Relaxed surfaces of WCo7 (P-6m2)

Miller indices refer to the conventional cell with roughly a = 5.1 Å, c = 4.0 Å. A slab's termination, or an adsorbate's site, needn't be the most stable one. Unless it was free, the lattice is the bulk crystal's, which may come from another functional.

A (0001) slab (21 Co and 3 W atoms, net moment 24.6 μB), relaxed in RPBE with the first 12 atoms held:
24
Lattice="5.1143 0 0 -2.5571 4.4291 0 0 0 24.934" pbc="T T F"
Co -1.27 2.22 6.145
Co 1.27 2.22 6.145
Co 0 4.419 6.145
W 0 0 6.196
Co 1.307 0.755 8.143
Co 3.807 0.755 8.143
Co 2.557 2.92 8.143
Co 0 2.953 8.147
W 0 0 10.198
Co -1.267 2.221 10.198
Co 1.267 2.221 10.198
Co 0 4.416 10.198
Co 1.319 0.761 12.232
Co 3.795 0.761 12.232
Co 2.557 2.906 12.232
Co 0 2.953 12.217
W 0 0 14.251
Co -1.276 2.216 14.305
Co 1.276 2.216 14.305
Co 0 4.426 14.305
Co 0 2.953 16.232
Co 1.289 0.744 16.297
Co 3.825 0.744 16.297
Co 2.557 2.94 16.297

A (0001) slab with O added as an adsorbate (63 Co, 1 O and 9 W atoms, net moment 75 μB), relaxed in RPBE with the first 36 atoms held:
73
Lattice="0 8.8582 0 -7.6714 4.4291 0 0 0 24.934" pbc="T T F"
Co -1.289 0.744 6.131
Co -2.557 2.941 6.131
Co -6.383 5.173 6.131
Co -3.846 5.173 6.131
Co -1.268 5.173 6.131
Co -5.114 7.37 6.131
Co 0 7.37 6.131
Co -6.403 9.602 6.131
Co -3.825 9.602 6.131
Co -5.114 2.953 6.197
Co 0 2.953 6.197
Co -2.557 7.382 6.197
Co -3.838 2.216 8.123
Co -1.277 2.216 8.123
Co -5.114 4.427 8.123
Co 0 4.427 8.123
Co -6.395 6.645 8.123
Co -3.834 6.645 8.123
Co -1.28 6.645 8.123
Co -2.557 8.856 8.123
Co -6.391 11.074 8.123
W 0 0 8.177
W -2.557 4.429 8.177
W -5.114 8.858 8.177
Co -1.317 0.761 10.198
Co -2.557 2.908 10.198
Co -5.114 2.953 10.198
Co 0 2.953 10.198
Co -6.354 5.19 10.198
Co -3.875 5.19 10.198
Co -1.24 5.19 10.198
Co -5.114 7.337 10.198
Co 0 7.337 10.198
Co -2.557 7.382 10.198
Co -6.432 9.619 10.198
Co -3.797 9.619 10.198
W 0 0 12.229
Co -3.852 2.224 12.242
Co -1.268 2.225 12.221
Co -5.116 4.412 12.25
W -2.558 4.433 12.204
Co -6.405 6.641 12.24
Co -3.825 6.645 12.236
Co -1.282 6.656 12.24
Co -7.667 8.848 12.236
Co -2.561 8.844 12.221
W -5.118 8.857 12.204
Co -6.379 11.083 12.25
Co -1.328 0.767 14.249
Co -5.107 2.949 14.32
Co -2.552 2.924 14.27
Co -0.006 2.951 14.264
Co -6.373 5.17 14.324
Co -3.873 5.177 14.293
Co -1.249 5.182 14.271
Co -5.112 7.349 14.271
Co -2.559 7.388 14.264
Co -6.42 9.623 14.293
Co -3.808 9.606 14.27
Co -7.664 11.792 14.324
W -2.546 4.418 16.217
Co -1.317 6.629 16.25
Co -6.4 6.684 16.25
W -5.099 8.854 16.217
Co -3.768 2.176 16.27
Co -1.247 2.205 16.269
Co -3.825 6.648 16.269
Co -7.67 8.847 16.269
Co -2.533 8.836 16.269
W -7.666 4.426 16.359
Co -5.038 4.433 16.393
Co -6.359 11.005 16.393
O -6.42 3.707 17.608

A (0001) slab with O added as an adsorbate (63 Co, 1 O and 9 W atoms, net moment 76.6 μB), relaxed in RPBE with the first 36 atoms held:
73
Lattice="0 8.8582 0 -7.6714 4.4291 0 0 0 24.934" pbc="T T F"
Co -1.289 0.744 6.131
Co -2.557 2.941 6.131
Co -6.383 5.173 6.131
Co -3.846 5.173 6.131
Co -1.268 5.173 6.131
Co -5.114 7.37 6.131
Co 0 7.37 6.131
Co -6.403 9.602 6.131
Co -3.825 9.602 6.131
Co -5.114 2.953 6.197
Co 0 2.953 6.197
Co -2.557 7.382 6.197
Co -3.838 2.216 8.123
Co -1.277 2.216 8.123
Co -5.114 4.427 8.123
Co 0 4.427 8.123
Co -6.395 6.645 8.123
Co -3.834 6.645 8.123
Co -1.28 6.645 8.123
Co -2.557 8.856 8.123
Co -6.391 11.074 8.123
W 0 0 8.177
W -2.557 4.429 8.177
W -5.114 8.858 8.177
Co -1.317 0.761 10.198
Co -2.557 2.908 10.198
Co -5.114 2.953 10.198
Co 0 2.953 10.198
Co -6.354 5.19 10.198
Co -3.875 5.19 10.198
Co -1.24 5.19 10.198
Co -5.114 7.337 10.198
Co 0 7.337 10.198
Co -2.557 7.382 10.198
Co -6.432 9.619 10.198
Co -3.797 9.619 10.198
W 0 0 12.201
Co -3.85 2.223 12.234
Co -1.271 2.212 12.247
Co -5.121 4.424 12.247
W -2.557 4.429 12.205
Co 0 4.413 12.234
Co -6.401 6.641 12.247
Co -3.822 6.652 12.234
Co -1.28 6.652 12.247
W -5.114 8.858 12.205
Co -2.551 8.853 12.247
Co -6.391 11.081 12.247
Co -1.275 0.736 14.316
Co -2.557 2.921 14.286
Co -5.111 2.951 14.269
Co 0 2.957 14.269
Co -6.396 5.165 14.316
Co -3.864 5.183 14.286
Co -1.251 5.184 14.286
Co -5.115 7.35 14.286
Co -2.561 7.38 14.269
Co 0 7.386 14.316
Co -6.42 9.613 14.286
Co -3.808 9.612 14.286
W -2.557 4.429 16.232
W -5.114 8.858 16.232
Co -3.837 2.215 16.262
Co -1.255 2.206 16.265
Co -5.134 4.414 16.265
Co 0 4.428 16.262
Co -6.416 6.635 16.265
Co -3.835 6.644 16.262
Co -1.282 6.668 16.265
Co -2.538 8.843 16.265
Co -6.389 11.097 16.265
W 0 0 16.898
O 0 0 18.618

A (0001) slab with O added as an adsorbate (63 Co, 1 O and 9 W atoms, net moment 75 μB), relaxed in RPBE with the first 36 atoms held:
73
Lattice="0 8.8582 0 -7.6714 4.4291 0 0 0 24.934" pbc="T T F"
Co -1.289 0.744 6.131
Co -2.557 2.941 6.131
Co -6.383 5.173 6.131
Co -3.846 5.173 6.131
Co -1.268 5.173 6.131
Co -5.114 7.37 6.131
Co 0 7.37 6.131
Co -6.403 9.602 6.131
Co -3.825 9.602 6.131
Co -5.114 2.953 6.197
Co 0 2.953 6.197
Co -2.557 7.382 6.197
Co -3.838 2.216 8.123
Co -1.277 2.216 8.123
Co -5.114 4.427 8.123
Co 0 4.427 8.123
Co -6.395 6.645 8.123
Co -3.834 6.645 8.123
Co -1.28 6.645 8.123
Co -2.557 8.856 8.123
Co -6.391 11.074 8.123
W 0 0 8.177
W -2.557 4.429 8.177
W -5.114 8.858 8.177
Co -1.317 0.761 10.198
Co -2.557 2.908 10.198
Co -5.114 2.953 10.198
Co 0 2.953 10.198
Co -6.354 5.19 10.198
Co -3.875 5.19 10.198
Co -1.24 5.19 10.198
Co -5.114 7.337 10.198
Co 0 7.337 10.198
Co -2.557 7.382 10.198
Co -6.432 9.619 10.198
Co -3.797 9.619 10.198
W 0.001 0 12.218
Co -3.848 2.221 12.246
Co -1.267 2.218 12.242
Co -5.116 4.418 12.237
W -2.559 4.424 12.205
Co -1.294 6.65 12.235
Co -6.406 6.654 12.235
Co -3.819 6.651 12.234
Co -7.669 8.84 12.234
Co -2.554 8.846 12.242
W -5.11 8.862 12.205
Co -6.384 11.08 12.237
Co -1.287 0.743 14.298
Co -2.551 2.909 14.303
Co -0.014 2.947 14.298
Co -5.135 2.964 14.281
Co -6.368 5.195 14.288
Co -3.862 5.183 14.276
Co -1.253 5.175 14.265
Co -0.012 7.346 14.288
Co -5.108 7.356 14.265
Co -2.559 7.397 14.298
Co -6.42 9.612 14.276
Co -3.795 9.613 14.303
W -2.557 4.425 16.222
W -5.11 8.86 16.222
Co -3.902 2.253 16.267
W -7.607 4.392 16.326
Co -5.108 4.43 16.287
Co -0.002 4.421 16.273
Co -3.83 6.649 16.273
Co -1.291 6.597 16.253
Co -6.359 6.677 16.253
Co -6.39 11.067 16.287
Co -1.284 2.271 16.372
Co -2.609 8.835 16.372
O -1.208 0.697 17.542

A (0001) slab (63 Co and 9 W atoms, net moment 74.5 μB), relaxed in RPBE with the first 36 atoms held:
72
Lattice="0 8.8582 0 -7.6714 4.4291 0 0 0 24.934" pbc="T T F"
Co -1.289 0.744 6.131
Co -2.557 2.941 6.131
Co -6.383 5.173 6.131
Co -3.846 5.173 6.131
Co -1.268 5.173 6.131
Co -5.114 7.37 6.131
Co 0 7.37 6.131
Co -6.403 9.602 6.131
Co -3.825 9.602 6.131
Co -5.114 2.953 6.197
Co 0 2.953 6.197
Co -2.557 7.382 6.197
Co -3.838 2.216 8.123
Co -1.277 2.216 8.123
Co -5.114 4.427 8.123
Co 0 4.427 8.123
Co -6.395 6.645 8.123
Co -3.834 6.645 8.123
Co -1.28 6.645 8.123
Co -2.557 8.856 8.123
Co -6.391 11.074 8.123
W 0 0 8.177
W -2.557 4.429 8.177
W -5.114 8.858 8.177
Co -1.317 0.761 10.198
Co -2.557 2.908 10.198
Co -5.114 2.953 10.198
Co 0 2.953 10.198
Co -6.354 5.19 10.198
Co -3.875 5.19 10.198
Co -1.24 5.19 10.198
Co -5.114 7.337 10.198
Co 0 7.337 10.198
Co -2.557 7.382 10.198
Co -6.432 9.619 10.198
Co -3.797 9.619 10.198
W 0 0 12.207
Co -3.848 2.221 12.239
Co -1.267 2.221 12.238
Co -5.114 4.416 12.238
W -2.557 4.429 12.207
Co 0 4.415 12.239
Co -6.405 6.65 12.238
Co -3.824 6.651 12.239
Co -1.29 6.65 12.238
Co -2.557 8.845 12.238
W -5.114 8.858 12.207
Co -6.381 11.08 12.238
Co -1.307 0.755 14.282
Co -2.557 2.922 14.285
Co -5.114 2.953 14.286
Co 0 2.953 14.286
Co -6.364 5.184 14.282
Co -3.863 5.183 14.285
Co -1.252 5.183 14.285
Co 0 7.349 14.282
Co -5.114 7.351 14.285
Co -2.557 7.382 14.286
Co -6.42 9.612 14.285
Co -3.809 9.612 14.285
W 0 0 16.224
W -2.557 4.429 16.232
W -5.114 8.858 16.232
Co -3.845 2.22 16.286
Co -1.27 2.218 16.285
Co -5.116 4.42 16.285
Co 0 4.418 16.286
Co -6.401 6.647 16.285
Co -3.826 6.649 16.286
Co -1.285 6.649 16.285
Co -2.556 8.849 16.285
Co -6.386 11.078 16.285

A (0001) slab with H2O added as an adsorbate (63 Co, 2 H, 1 O and 9 W atoms, net moment 86.1 μB), relaxed in r2SCAN with the first 36 atoms held:
75
Lattice="0 8.7116 0 -7.5445 4.3558 0 0 0 24.859" pbc="T T F"
Co -1.27 0.733 6.118
Co -2.515 2.889 6.118
Co -6.275 5.089 6.118
Co -3.785 5.089 6.118
Co -1.245 5.089 6.118
Co -5.03 7.245 6.118
Co 0 7.245 6.118
Co -6.3 9.445 6.118
Co -3.76 9.445 6.118
Co -5.03 2.904 6.215
Co 0 2.904 6.215
Co -2.515 7.26 6.215
W 0 0 8.144
Co -3.769 2.176 8.096
Co -1.261 2.176 8.096
Co -5.03 4.36 8.096
W -2.515 4.356 8.144
Co 0 4.36 8.096
Co -6.284 6.532 8.096
Co -3.776 6.532 8.096
Co -1.254 6.532 8.096
W -5.03 8.712 8.144
Co -2.515 8.716 8.096
Co -6.29 10.888 8.096
Co -1.3 0.751 10.168
Co -5.03 2.904 10.168
Co -2.515 2.854 10.168
Co 0 2.904 10.168
Co -6.244 5.106 10.168
Co -3.815 5.106 10.168
Co -1.215 5.106 10.168
Co -5.03 7.21 10.168
Co 0 7.21 10.168
Co -2.515 7.26 10.168
Co -6.33 9.462 10.168
Co -3.729 9.462 10.168
W 0 0 12.16
Co -3.769 2.179 12.18
Co -1.261 2.179 12.18
Co -5.027 4.358 12.179
W -2.515 4.356 12.167
Co -0.002 4.358 12.179
Co -6.29 6.535 12.177
Co -3.773 6.531 12.18
Co -1.256 6.531 12.18
W -5.03 8.711 12.16
Co -2.515 8.707 12.177
Co -6.284 10.891 12.177
Co -5.03 2.907 14.161
Co 0 2.907 14.161
Co -2.515 7.259 14.167
Co -2.515 2.893 14.285
Co -6.258 5.102 14.254
Co -3.786 5.09 14.282
Co -1.244 5.09 14.282
Co -5.033 7.224 14.254
Co -6.316 9.458 14.254
Co -3.74 9.453 14.25
Co -1.289 9.453 14.25
Co -7.541 11.58 14.254
Co -1.247 2.172 16.202
Co -5.037 4.347 16.208
W -7.543 4.355 16.231
Co -6.288 6.532 16.227
Co -3.773 6.538 16.208
Co -1.257 6.538 16.208
Co -7.537 8.703 16.208
W -5.031 8.71 16.231
Co -2.515 8.711 16.221
Co -6.286 10.888 16.227
Co -3.782 10.884 16.202
W -2.515 4.355 16.379
O -2.515 4.199 18.635
H -3.291 3.657 18.846
H -1.738 3.657 18.846

A (0001) slab with NH3 added as an adsorbate (63 Co, 3 H, 1 N and 9 W atoms, net moment 86.2 μB), relaxed in r2SCAN with the first 36 atoms held:
76
Lattice="0 8.7116 0 -7.5445 4.3558 0 0 0 24.859" pbc="T T F"
Co -1.27 0.733 6.118
Co -2.515 2.889 6.118
Co -6.275 5.089 6.118
Co -3.785 5.089 6.118
Co -1.245 5.089 6.118
Co -5.03 7.245 6.118
Co 0 7.245 6.118
Co -6.3 9.445 6.118
Co -3.76 9.445 6.118
Co -5.03 2.904 6.215
Co 0 2.904 6.215
Co -2.515 7.26 6.215
W 0 0 8.144
Co -3.769 2.176 8.096
Co -1.261 2.176 8.096
Co -5.03 4.36 8.096
W -2.515 4.356 8.144
Co 0 4.36 8.096
Co -6.284 6.532 8.096
Co -3.776 6.532 8.096
Co -1.254 6.532 8.096
W -5.03 8.712 8.144
Co -2.515 8.716 8.096
Co -6.29 10.888 8.096
Co -1.3 0.751 10.168
Co -5.03 2.904 10.168
Co -2.515 2.854 10.168
Co 0 2.904 10.168
Co -6.244 5.106 10.168
Co -3.815 5.106 10.168
Co -1.215 5.106 10.168
Co -5.03 7.21 10.168
Co 0 7.21 10.168
Co -2.515 7.26 10.168
Co -6.33 9.462 10.168
Co -3.729 9.462 10.168
W 0 0 12.167
Co -3.776 2.18 12.176
Co -1.259 2.174 12.18
Co -5.032 4.359 12.18
W -2.515 4.356 12.16
Co 0 4.351 12.176
Co -6.286 6.53 12.18
Co -3.768 6.536 12.176
Co -1.253 6.534 12.18
W -5.03 8.712 12.16
Co -2.512 8.715 12.18
Co -6.291 10.89 12.18
Co -5.031 2.905 14.164
Co 0 2.903 14.164
Co -2.514 7.26 14.164
Co -1.269 0.732 14.287
Co -2.519 2.868 14.252
Co -6.276 5.089 14.287
Co -3.801 5.103 14.252
Co -1.225 5.096 14.252
Co -5.026 7.224 14.252
Co 0 7.247 14.287
Co -6.32 9.452 14.252
Co -3.744 9.459 14.252
Co -3.771 2.177 16.225
Co -1.256 2.187 16.203
Co -5.025 4.35 16.204
W -2.516 4.356 16.228
Co -0.001 4.359 16.225
Co -6.29 6.542 16.204
Co -3.776 6.533 16.225
Co -1.267 6.532 16.204
W -5.031 8.712 16.228
Co -2.522 8.706 16.203
Co -6.28 10.888 16.204
W 0 0 16.415
N -7.528 4.346 18.669
H -0.807 0.466 19.023
H -6.701 4.822 19.014
H -7.526 12.104 19.014

A (0001) slab with H added as an adsorbate (63 Co, 1 H and 9 W atoms, net moment 73.9 μB), relaxed in RPBE with the first 36 atoms held:
73
Lattice="0 8.8582 0 -7.6714 4.4291 0 0 0 24.934" pbc="T T F"
Co -1.289 0.744 6.131
Co -2.557 2.941 6.131
Co -6.383 5.173 6.131
Co -3.846 5.173 6.131
Co -1.268 5.173 6.131
Co -5.114 7.37 6.131
Co 0 7.37 6.131
Co -6.403 9.602 6.131
Co -3.825 9.602 6.131
Co -5.114 2.953 6.197
Co 0 2.953 6.197
Co -2.557 7.382 6.197
Co -3.838 2.216 8.123
Co -1.277 2.216 8.123
Co -5.114 4.427 8.123
Co 0 4.427 8.123
Co -6.395 6.645 8.123
Co -3.834 6.645 8.123
Co -1.28 6.645 8.123
Co -2.557 8.856 8.123
Co -6.391 11.074 8.123
W 0 0 8.177
W -2.557 4.429 8.177
W -5.114 8.858 8.177
Co -1.317 0.761 10.198
Co -2.557 2.908 10.198
Co -5.114 2.953 10.198
Co 0 2.953 10.198
Co -6.354 5.19 10.198
Co -3.875 5.19 10.198
Co -1.24 5.19 10.198
Co -5.114 7.337 10.198
Co 0 7.337 10.198
Co -2.557 7.382 10.198
Co -6.432 9.619 10.198
Co -3.797 9.619 10.198
W -0.001 0.001 12.214
Co -3.846 2.22 12.237
Co -1.267 2.223 12.234
Co -5.115 4.416 12.24
W -2.559 4.43 12.209
Co 0.001 4.418 12.238
Co -6.405 6.649 12.24
Co -3.826 6.649 12.238
Co -1.289 6.651 12.24
Co -2.559 8.844 12.234
W -5.116 8.859 12.209
Co -6.382 11.08 12.24
Co -1.314 0.758 14.277
Co -2.556 2.922 14.28
Co -5.111 2.951 14.284
Co -0.001 2.955 14.281
Co -6.364 5.182 14.294
Co -3.87 5.185 14.29
Co -1.257 5.183 14.282
Co -5.117 7.355 14.282
Co -2.559 7.381 14.281
Co -6.425 9.618 14.29
Co -3.808 9.611 14.28
Co -7.67 11.779 14.294
W -0.011 0.006 16.239
W -2.555 4.43 16.228
W -5.114 8.856 16.228
Co -3.829 2.211 16.276
Co -1.263 2.22 16.278
Co -5.099 4.416 16.31
Co -3.834 6.644 16.282
Co -1.296 6.645 16.281
Co -6.403 6.658 16.281
Co -2.554 8.842 16.278
Co -7.67 8.856 16.282
Co -6.374 11.066 16.31
H -6.201 3.58 17.349

A (0001) slab with H added as an adsorbate (63 Co, 1 H and 9 W atoms, net moment 74 μB), relaxed in RPBE with the first 36 atoms held:
73
Lattice="0 8.8582 0 -7.6714 4.4291 0 0 0 24.934" pbc="T T F"
Co -1.289 0.744 6.131
Co -2.557 2.941 6.131
Co -6.383 5.173 6.131
Co -3.846 5.173 6.131
Co -1.268 5.173 6.131
Co -5.114 7.37 6.131
Co 0 7.37 6.131
Co -6.403 9.602 6.131
Co -3.825 9.602 6.131
Co -5.114 2.953 6.197
Co 0 2.953 6.197
Co -2.557 7.382 6.197
Co -3.838 2.216 8.123
Co -1.277 2.216 8.123
Co -5.114 4.427 8.123
Co 0 4.427 8.123
Co -6.395 6.645 8.123
Co -3.834 6.645 8.123
Co -1.28 6.645 8.123
Co -2.557 8.856 8.123
Co -6.391 11.074 8.123
W 0 0 8.177
W -2.557 4.429 8.177
W -5.114 8.858 8.177
Co -1.317 0.761 10.198
Co -2.557 2.908 10.198
Co -5.114 2.953 10.198
Co 0 2.953 10.198
Co -6.354 5.19 10.198
Co -3.875 5.19 10.198
Co -1.24 5.19 10.198
Co -5.114 7.337 10.198
Co 0 7.337 10.198
Co -2.557 7.382 10.198
Co -6.432 9.619 10.198
Co -3.797 9.619 10.198
W -0.001 0 12.208
Co -3.848 2.221 12.24
Co -1.267 2.221 12.24
Co -5.114 4.414 12.237
W -2.557 4.428 12.208
Co 0 4.414 12.237
Co -6.406 6.651 12.237
Co -3.822 6.651 12.237
Co -1.292 6.651 12.237
Co -2.557 8.845 12.24
W -5.114 8.859 12.208
Co -6.38 11.081 12.237
Co -1.305 0.754 14.285
Co -5.108 2.949 14.289
Co -2.557 2.922 14.285
Co -0.007 2.949 14.289
Co -6.362 5.18 14.28
Co -3.862 5.187 14.28
Co -1.253 5.187 14.28
Co -5.119 7.349 14.28
Co -2.557 7.39 14.289
Co -6.423 9.609 14.28
Co -3.809 9.612 14.285
Co -7.667 11.778 14.28
W -7.664 4.425 16.223
W -2.557 4.438 16.223
W -5.122 8.854 16.223
Co -3.848 2.222 16.316
Co -1.266 2.222 16.316
Co -5.111 4.418 16.279
Co -0.003 4.418 16.279
Co -6.404 6.646 16.279
Co -3.828 6.652 16.279
Co -1.286 6.652 16.279
Co -2.557 8.844 16.316
Co -6.382 11.075 16.279
H -2.557 1.476 17.219

A (0001) slab with H added as an adsorbate (63 Co, 1 H and 9 W atoms, net moment 74.2 μB), relaxed in RPBE with the first 36 atoms held:
73
Lattice="0 8.8582 0 -7.6714 4.4291 0 0 0 24.934" pbc="T T F"
Co -3.845 2.22 6.145
Co -1.27 2.22 6.145
Co -5.114 4.419 6.145
Co 0 4.419 6.145
Co -6.402 6.649 6.145
Co -3.827 6.649 6.145
Co -1.288 6.649 6.145
Co -2.557 8.848 6.145
Co -6.384 11.078 6.145
W 0 0 6.196
W -2.557 4.429 6.196
W -5.114 8.858 6.196
Co -1.307 0.755 8.143
Co -2.557 2.92 8.143
Co -5.114 2.953 8.147
Co 0 2.953 8.147
Co -6.364 5.184 8.143
Co -3.864 5.184 8.143
Co -1.25 5.184 8.143
Co -5.114 7.349 8.143
Co 0 7.349 8.143
Co -2.557 7.382 8.147
Co -6.422 9.613 8.143
Co -3.807 9.613 8.143
W 0 0 10.198
Co -3.847 2.221 10.198
Co -1.267 2.221 10.198
Co -5.114 4.416 10.198
W -2.557 4.429 10.198
Co 0 4.416 10.198
Co -6.404 6.65 10.198
Co -3.825 6.65 10.198
Co -1.29 6.65 10.198
Co -2.557 8.845 10.198
W -5.114 8.858 10.198
Co -6.382 11.079 10.198
Co -1.319 0.762 12.231
Co -2.557 2.909 12.234
Co -6.352 5.191 12.231
Co -3.874 5.189 12.234
Co -1.241 5.189 12.234
Co -5.114 7.335 12.231
Co 0 7.335 12.231
Co -7.67 7.381 12.218
Co -2.557 7.384 12.218
Co -6.434 9.62 12.231
Co -3.795 9.62 12.231
Co -5.116 11.81 12.218
W 0 0 14.247
W -5.114 8.858 14.247
Co -3.835 2.215 14.304
Co -1.279 2.215 14.304
Co -5.114 4.429 14.304
W -2.557 4.429 14.256
Co -0.001 4.429 14.304
Co -6.399 6.647 14.298
Co -3.836 6.643 14.304
Co -1.279 6.643 14.304
Co -2.557 8.852 14.298
Co -6.387 11.076 14.298
Co -7.661 7.376 16.227
Co -2.557 7.393 16.227
Co -5.124 11.805 16.227
Co -1.292 0.75 16.288
Co -2.557 2.949 16.321
Co -6.376 5.173 16.288
Co -3.839 5.169 16.321
Co -1.275 5.169 16.321
Co -5.111 7.364 16.288
Co -0.003 7.364 16.288
Co -6.41 9.602 16.288
Co -3.822 9.608 16.288
H -2.557 4.429 17.283

A (0001) slab with S added as an adsorbate (63 Co, 1 S and 9 W atoms, net moment 73.9 μB), relaxed in RPBE with the first 36 atoms held:
73
Lattice="0 8.8582 0 -7.6714 4.4291 0 0 0 24.934" pbc="T T F"
Co -1.289 0.744 6.131
Co -2.557 2.941 6.131
Co -6.383 5.173 6.131
Co -3.846 5.173 6.131
Co -1.268 5.173 6.131
Co -5.114 7.37 6.131
Co 0 7.37 6.131
Co -6.403 9.602 6.131
Co -3.825 9.602 6.131
Co -5.114 2.953 6.197
Co 0 2.953 6.197
Co -2.557 7.382 6.197
Co -3.838 2.216 8.123
Co -1.277 2.216 8.123
Co -5.114 4.427 8.123
Co 0 4.427 8.123
Co -6.395 6.645 8.123
Co -3.834 6.645 8.123
Co -1.28 6.645 8.123
Co -2.557 8.856 8.123
Co -6.391 11.074 8.123
W 0 0 8.177
W -2.557 4.429 8.177
W -5.114 8.858 8.177
Co -1.317 0.761 10.198
Co -2.557 2.908 10.198
Co -5.114 2.953 10.198
Co 0 2.953 10.198
Co -6.354 5.19 10.198
Co -3.875 5.19 10.198
Co -1.24 5.19 10.198
Co -5.114 7.337 10.198
Co 0 7.337 10.198
Co -2.557 7.382 10.198
Co -6.432 9.619 10.198
Co -3.797 9.619 10.198
W 0 0.001 12.205
Co -3.848 2.224 12.237
Co -1.263 2.223 12.243
Co -5.117 4.414 12.237
W -2.556 4.428 12.205
Co 0 4.411 12.243
Co -1.293 6.649 12.237
Co -6.408 6.653 12.243
Co -3.824 6.653 12.237
Co -2.555 8.843 12.237
W -5.115 8.858 12.205
Co -6.378 11.078 12.237
Co -1.307 0.757 14.288
Co -2.555 2.918 14.288
Co -5.114 2.953 14.274
Co 0 2.953 14.303
Co -6.364 5.187 14.288
Co -3.862 5.182 14.284
Co -1.248 5.182 14.288
Co -5.117 7.348 14.288
Co -2.557 7.382 14.274
Co 0 7.352 14.284
Co -6.424 9.611 14.288
Co -3.81 9.611 14.284
W -2.571 4.437 16.223
W 0 8.842 16.223
W -5.1 8.866 16.223
Co -5.107 4.416 16.277
Co -3.821 6.644 16.277
Co -1.287 6.656 16.277
Co -2.564 8.845 16.277
Co -6.385 11.085 16.277
Co -3.851 11.073 16.277
Co -1.329 2.186 16.352
Co 0 4.487 16.352
Co -6.343 6.615 16.352
S 0 2.953 17.918

A (0001) slab with S added as an adsorbate (63 Co, 1 S and 9 W atoms, net moment 73.7 μB), relaxed in RPBE with the first 36 atoms held:
73
Lattice="0 8.8582 0 -7.6714 4.4291 0 0 0 24.934" pbc="T T F"
Co -1.289 0.744 6.131
Co -2.557 2.941 6.131
Co -6.383 5.173 6.131
Co -3.846 5.173 6.131
Co -1.268 5.173 6.131
Co -5.114 7.37 6.131
Co 0 7.37 6.131
Co -6.403 9.602 6.131
Co -3.825 9.602 6.131
Co -5.114 2.953 6.197
Co 0 2.953 6.197
Co -2.557 7.382 6.197
Co -3.838 2.216 8.123
Co -1.277 2.216 8.123
Co -5.114 4.427 8.123
Co 0 4.427 8.123
Co -6.395 6.645 8.123
Co -3.834 6.645 8.123
Co -1.28 6.645 8.123
Co -2.557 8.856 8.123
Co -6.391 11.074 8.123
W 0 0 8.177
W -2.557 4.429 8.177
W -5.114 8.858 8.177
Co -1.317 0.761 10.198
Co -2.557 2.908 10.198
Co -5.114 2.953 10.198
Co 0 2.953 10.198
Co -6.354 5.19 10.198
Co -3.875 5.19 10.198
Co -1.24 5.19 10.198
Co -5.114 7.337 10.198
Co 0 7.337 10.198
Co -2.557 7.382 10.198
Co -6.432 9.619 10.198
Co -3.797 9.619 10.198
W -0.002 0.001 12.222
Co -3.849 2.222 12.24
Co -1.268 2.217 12.243
Co -5.118 4.418 12.235
W -2.558 4.426 12.207
Co 0 4.416 12.234
Co -1.295 6.65 12.233
Co -6.406 6.655 12.233
Co -3.824 6.65 12.234
Co -2.554 8.847 12.243
W -5.112 8.861 12.207
Co -6.385 11.081 12.235
Co -1.294 0.747 14.302
Co -2.557 2.913 14.288
Co -5.13 2.962 14.281
Co -0.011 2.953 14.284
Co -6.363 5.195 14.284
Co -3.859 5.184 14.274
Co -1.251 5.178 14.273
Co -0.009 7.342 14.284
Co -5.11 7.353 14.273
Co -2.563 7.391 14.284
Co -6.419 9.608 14.274
Co -3.801 9.616 14.288
W -2.554 4.422 16.225
W -5.107 8.858 16.225
Co -3.888 2.245 16.268
Co -1.3 2.279 16.34
W -7.622 4.4 16.309
Co -5.12 4.43 16.278
Co -3.834 6.64 16.271
Co -1.307 6.624 16.258
Co -6.39 6.679 16.258
Co -2.624 8.844 16.34
Co -7.667 8.858 16.271
Co -6.396 11.077 16.278
S -1.386 0.8 17.997

A (0001) slab with S added as an adsorbate (63 Co, 1 S and 9 W atoms, net moment 74.1 μB), relaxed in RPBE with the first 36 atoms held:
73
Lattice="0 8.8582 0 -7.6714 4.4291 0 0 0 24.934" pbc="T T F"
Co -3.845 2.22 6.145
Co -1.27 2.22 6.145
Co -5.114 4.419 6.145
Co 0 4.419 6.145
Co -6.402 6.649 6.145
Co -3.827 6.649 6.145
Co -1.288 6.649 6.145
Co -2.557 8.848 6.145
Co -6.384 11.078 6.145
W 0 0 6.196
W -2.557 4.429 6.196
W -5.114 8.858 6.196
Co -1.307 0.755 8.143
Co -2.557 2.92 8.143
Co -5.114 2.953 8.147
Co 0 2.953 8.147
Co -6.364 5.184 8.143
Co -3.864 5.184 8.143
Co -1.25 5.184 8.143
Co -5.114 7.349 8.143
Co 0 7.349 8.143
Co -2.557 7.382 8.147
Co -6.422 9.613 8.143
Co -3.807 9.613 8.143
W 0 0 10.198
Co -3.847 2.221 10.198
Co -1.267 2.221 10.198
Co -5.114 4.416 10.198
W -2.557 4.429 10.198
Co 0 4.416 10.198
Co -6.404 6.65 10.198
Co -3.825 6.65 10.198
Co -1.29 6.65 10.198
Co -2.557 8.845 10.198
W -5.114 8.858 10.198
Co -6.382 11.079 10.198
Co -1.312 0.757 12.239
Co -2.556 2.904 12.227
Co -5.113 2.952 12.221
Co 0 2.954 12.221
Co -6.36 5.186 12.239
Co -3.879 5.191 12.227
Co -1.237 5.193 12.227
Co -5.116 7.333 12.227
Co 0 7.343 12.239
Co -2.558 7.381 12.221
Co -6.435 9.622 12.227
Co -3.793 9.62 12.227
W -2.557 4.429 14.239
W -5.114 8.858 14.239
W 0 0 14.275
Co -3.838 2.216 14.297
Co -1.273 2.213 14.297
Co -5.118 4.425 14.297
Co 0 4.426 14.297
Co -6.398 6.642 14.297
Co -3.833 6.645 14.297
Co -1.28 6.649 14.297
Co -2.553 8.855 14.297
Co -6.392 11.078 14.297
Co -5.093 2.94 16.224
Co 0 2.977 16.224
Co -2.578 7.37 16.224
Co -1.336 0.772 16.346
Co -2.558 2.942 16.283
Co -6.335 5.201 16.346
Co -3.844 5.174 16.283
Co -1.269 5.171 16.283
Co 0 7.315 16.346
Co -5.113 7.372 16.283
Co -6.402 9.6 16.283
Co -3.827 9.603 16.283
S 0 0 17.92
